Relaxed crystal structures

K5CoO2Se (P4/mmm), relaxed in r2SCAN+rVV10:
{"group": "P4/mmm", "cell": {"a": 5.258, "c": 8.685}, "sites": [["K", "1a", 0, 0, 0], ["K", "4i", 0, 0.5, 0.2623], ["Co", "1b", 0, 0, 0.5], ["O", "2g", 0, 0, 0.3002], ["Se", "1c", 0.5, 0.5, 0]]}

NiCoO(PO4) (C2/c), relaxed in r2SCAN+rVV10:
{"group": "C2/c", "cell": {"a": 7.377, "b": 7.409, "c": 6.963, "beta": 122.43}, "sites": [["Co", "4a", 0, 0, 0], ["Ni", "4c", 0.25, 0.25, 0], ["P", "4e", 0, 0.3696, 0.25], ["O", "4e", 0, 0.8907, 0.25], ["O", "8f", 0.03, 0.2489, 0.09], ["O", "8f", 0.8061, 0.4972, 0.1324]]}

Co(OH)F (Pmn21), relaxed in r2SCAN:
{"group": "Pmn2_1", "cell": {"a": 3.079, "b": 4.587, "c": 5.072}, "sites": [["Co", "2a", 0, 0.2686, 0], ["O", "2a", 0, 0.4907, 0.3602], ["F", "2a", 0, -0.0003, 0.6597], ["H", "2a", 0, 0.3165, 0.4705]]}

CoMnO(PO4) (C2/c), relaxed in r2SCAN+rVV10:
{"group": "C2/c", "cell": {"a": 7.383, "b": 7.786, "c": 6.928, "beta": 120.45}, "sites": [["Mn", "4a", 0, 0, 0], ["Co", "4c", 0.25, 0.25, 0], ["P", "4e", 0, 0.3858, 0.25], ["O", "4e", 0, 0.8988, 0.25], ["O", "8f", 0.0231, 0.2711, 0.0848], ["O", "8f", 0.8081, 0.5069, 0.1365]]}

Co2(AsO4)F (I41/amd), relaxed in r2SCAN:
{"group": "I4_1/amd", "origin": 2, "cell": {"a": 5.506, "c": 12.878}, "sites": [["Co", "8c", 0, 0, 0], ["As", "4b", 0, 0.25, 0.375], ["O", "16h", 0, -0.0046, 0.3012], ["F", "4a", 0, 0.75, 0.125]]}
